Relaxed point defects in Mn3FeSi4 (R3)

Each is one defect in a periodic cell, named by the atoms that it adds and removes. Nearby atoms may have rearranged, and its site needn't be the most stable one. Unless it was free, the lattice is the bulk crystal's, which may come from another functional.

Tl in place of one Mn atom (Fe9Mn26Si36Tl, net moment 59.8 μB), relaxed in r2SCAN:
72
Lattice="3.2105 -5.5607 7.794 -6.421 0 7.794 -3.2105 -5.5607 -7.794" pbc="T T T"
Si -3.218 -5.605 -6.028
Fe -3.22 -5.571 -3.793
Mn -1.557 -7.522 -2.598
Mn -5.751 -5.961 -2.585
Mn -2.358 -3.123 -2.602
Si -3.906 -7.16 -2.06
Si -1.536 -5.2 -2.103
Si -4.201 -4.308 -1.844
Tl -2.2 -6.843 -0.04
Mn -4.784 -5.684 0.016
Mn -2.489 -4.114 -0.019
Si -7 -5.218 0.741
Si -4.862 -3.482 0.733
Si -4.34 -8.061 0.796
Si -0.453 -4.976 0.807
Si -1.016 -2.401 0.754
Si -1.463 -9.208 0.931
Fe -6.465 -7.418 1.422
Fe 0.017 -7.403 1.437
Fe -3.233 -1.863 1.433
Si -3.357 -5.34 1.868
Mn -2.334 -10.623 2.645
Mn -4.812 -9.394 2.623
Mn -2.527 -7.854 2.589
Mn -5.587 -5.004 2.615
Mn 0.906 -5.027 2.637
Mn -8.032 -3.833 2.597
Mn -1.612 -3.81 2.593
Mn -5.73 -2.267 2.598
Mn 0.673 -2.3 2.616
Si -4.846 -7.183 3.326
Si -7.42 -6.189 3.313
Si -1.002 -6.148 3.333
Si -1.659 -1.642 3.34
Si -0.623 -8.907 3.388
Si -3.842 -3.327 3.376
Fe -3.215 -5.573 4.057
Si -3.222 -9.266 4.378
Si -6.409 -3.652 4.376
Si -0.02 -3.742 4.375
Mn -5.525 -8.764 5.16
Mn -1.606 -7.525 5.179
Mn -5.718 -5.967 5.174
Mn 0.695 -5.969 5.208
Mn -2.35 -3.233 5.177
Mn -4.804 -1.949 5.211
Si -3.796 -7.05 5.928
Si -4.836 -10.893 5.951
Si -1.612 -5.341 5.953
Si -4.218 -4.294 5.962
Si 2.236 -4.3 5.974
Si -7.036 -1.493 5.95
Fe -3.211 -9.267 6.627
Fe -6.408 -3.681 6.643
Fe -0.006 -3.708 6.623
Si -6.131 -7.478 6.945
Si -0.019 -7.402 6.975
Si -3.192 -1.883 6.958
Mn -5.684 -9.715 7.814
Mn -2.324 -6.88 7.795
Mn -4.771 -5.678 7.798
Mn 1.596 -5.685 7.782
Mn -2.52 -4.168 7.788
Mn -5.525 -1.329 7.787
Si -4.181 -8.013 8.574
Si -0.597 -5.198 8.568
Si -4.793 -3.481 8.552
Si -3.213 -5.566 9.586
Si -4.845 -7.186 11.147
Si -3.82 -3.359 11.141
Si -1.017 -6.146 11.152
Fe -3.224 -5.571 11.835

Tl in place of one Fe atom (Fe8Mn27Si36Tl, net moment 61.1 μB), relaxed in r2SCAN:
72
Lattice="3.2105 -5.5607 7.794 -6.421 0 7.794 -3.2105 -5.5607 -7.794" pbc="T T T"
Si -3.21 -5.561 -6.182
Tl -3.21 -5.561 -3.59
Mn -1.593 -7.516 -2.575
Mn -5.712 -5.984 -2.575
Mn -2.326 -3.182 -2.575
Si -3.938 -7.248 -1.606
Si -1.385 -5.347 -1.606
Si -4.308 -4.087 -1.606
Mn -2.281 -6.886 0.03
Mn -4.823 -5.703 0.03
Mn -2.527 -4.093 0.03
Si -1.584 -9.044 0.744
Si -7.04 -5.227 0.744
Si -1.007 -2.411 0.744
Si -4.167 -8.034 0.795
Si -0.59 -5.152 0.795
Si -4.875 -3.495 0.795
Fe -6.384 -7.457 1.396
Fe 0.019 -7.361 1.396
Fe -3.266 -1.864 1.396
Si -3.21 -5.561 1.769
Mn -2.307 -10.604 2.579
Mn -4.787 -9.397 2.6
Mn -2.52 -7.833 2.585
Mn -5.523 -5.023 2.585
Mn 0.9 -5.008 2.6
Mn -8.03 -3.822 2.579
Mn -1.589 -3.827 2.585
Mn -5.745 -2.277 2.6
Mn 0.705 -2.256 2.579
Si -0.548 -8.633 3.286
Si -4.78 -7.198 3.337
Si -7.202 -6.331 3.286
Si -1.008 -6.102 3.337
Si -3.844 -3.383 3.337
Si -1.881 -1.719 3.286
Fe -3.21 -5.561 4.021
Si -3.188 -9.265 4.369
Si -6.43 -3.728 4.369
Si -0.014 -3.689 4.369
Mn -5.532 -8.729 5.162
Mn -1.599 -7.497 5.182
Mn -5.693 -5.988 5.182
Mn 0.694 -5.987 5.162
Mn -2.34 -3.197 5.182
Mn -4.794 -1.966 5.162
Si -4.838 -10.902 5.921
Si -3.81 -7.05 5.942
Si -1.621 -5.336 5.942
Si -4.2 -4.297 5.942
Si 2.229 -4.299 5.921
Si -7.022 -1.481 5.921
Fe -3.279 -9.249 6.632
Fe 0.018 -3.776 6.632
Fe -6.37 -3.657 6.632
Si -6.382 -7.438 6.952
Si 0.001 -7.369 6.952
Si -3.25 -1.876 6.952
Mn -5.696 -9.681 7.748
Mn 1.601 -5.653 7.748
Mn -5.536 -1.348 7.748
Mn -2.326 -6.884 7.785
Mn -4.799 -5.665 7.785
Mn -2.507 -4.133 7.785
Si -4.212 -7.992 8.546
Si -0.604 -5.213 8.546
Si -4.815 -3.477 8.546
Si -3.21 -5.561 9.56
Si -4.8 -7.168 11.114
Si -1.024 -6.134 11.114
Si -3.807 -3.38 11.114
Fe -3.21 -5.561 11.812

Tl in place of one Si atom (Fe9Mn27Si35Tl, net moment 66.1 μB), relaxed in r2SCAN:
72
Lattice="3.2105 -5.5607 7.794 -6.421 0 7.794 -3.2105 -5.5607 -7.794" pbc="T T T"
Si -3.191 -5.618 -6.01
Fe -3.138 -5.722 -3.718
Mn -1.6 -7.536 -2.603
Mn -5.713 -5.966 -2.602
Mn -2.192 -3.173 -2.462
Si -3.818 -7.076 -1.827
Si -1.583 -5.356 -1.806
Si -4.176 -4.294 -1.8
Mn -2.328 -6.868 0.021
Mn -4.8 -5.682 0
Mn -2.517 -4.1 0.01
Si -1.652 -9.022 0.718
Si -4.232 -8.011 0.71
Si -7.003 -5.219 0.719
Si -4.838 -3.478 0.736
Si -0.609 -5.156 0.755
Si -0.993 -2.425 0.75
Fe 0.029 -7.328 1.332
Fe -6.43 -7.432 1.42
Fe -3.216 -1.856 1.444
Si -3.222 -5.499 1.765
Mn -2.644 -7.749 2.549
Mn -2.394 -10.665 2.556
Mn -4.817 -9.381 2.578
Mn -5.517 -5.036 2.583
Mn 0.88 -5.035 2.612
Mn -7.843 -3.853 2.569
Mn -1.601 -3.802 2.599
Mn -5.706 -2.273 2.586
Mn 0.696 -2.297 2.602
Tl -0.577 -8.929 3.346
Si -7.374 -6.186 3.344
Si -4.883 -7.196 3.36
Si -1.037 -6.106 3.355
Si -3.812 -3.344 3.354
Si -1.618 -1.639 3.36
Fe -3.239 -5.566 4.025
Si -3.254 -9.267 4.35
Si -6.349 -3.72 4.378
Si -0.015 -3.71 4.369
Mn -5.545 -8.749 5.197
Mn -5.712 -5.985 5.202
Mn 0.69 -5.991 5.19
Mn -2.331 -3.177 5.201
Mn -4.789 -1.965 5.205
Mn -1.649 -7.474 5.283
Si -4.203 -4.298 5.948
Si 2.211 -4.3 5.946
Si -4.831 -10.897 5.952
Si -3.844 -7.064 5.963
Si -1.628 -5.306 5.958
Si -6.989 -1.445 5.962
Fe -3.213 -9.28 6.598
Fe -6.407 -3.69 6.625
Fe -0.002 -3.712 6.609
Si -6.43 -7.411 6.933
Si 0 -7.388 6.993
Si -3.21 -1.851 6.967
Mn -5.726 -9.68 7.809
Mn -2.313 -6.871 7.787
Mn -4.817 -5.674 7.8
Mn 1.629 -5.657 7.8
Mn -2.538 -4.127 7.797
Mn -5.517 -1.326 7.801
Si -4.188 -7.999 8.526
Si -0.615 -5.194 8.51
Si -4.835 -3.484 8.549
Si -3.219 -5.566 9.566
Si -4.764 -7.18 11.133
Si -3.818 -3.358 11.142
Si -1.024 -6.156 11.158
Fe -3.208 -5.549 11.821
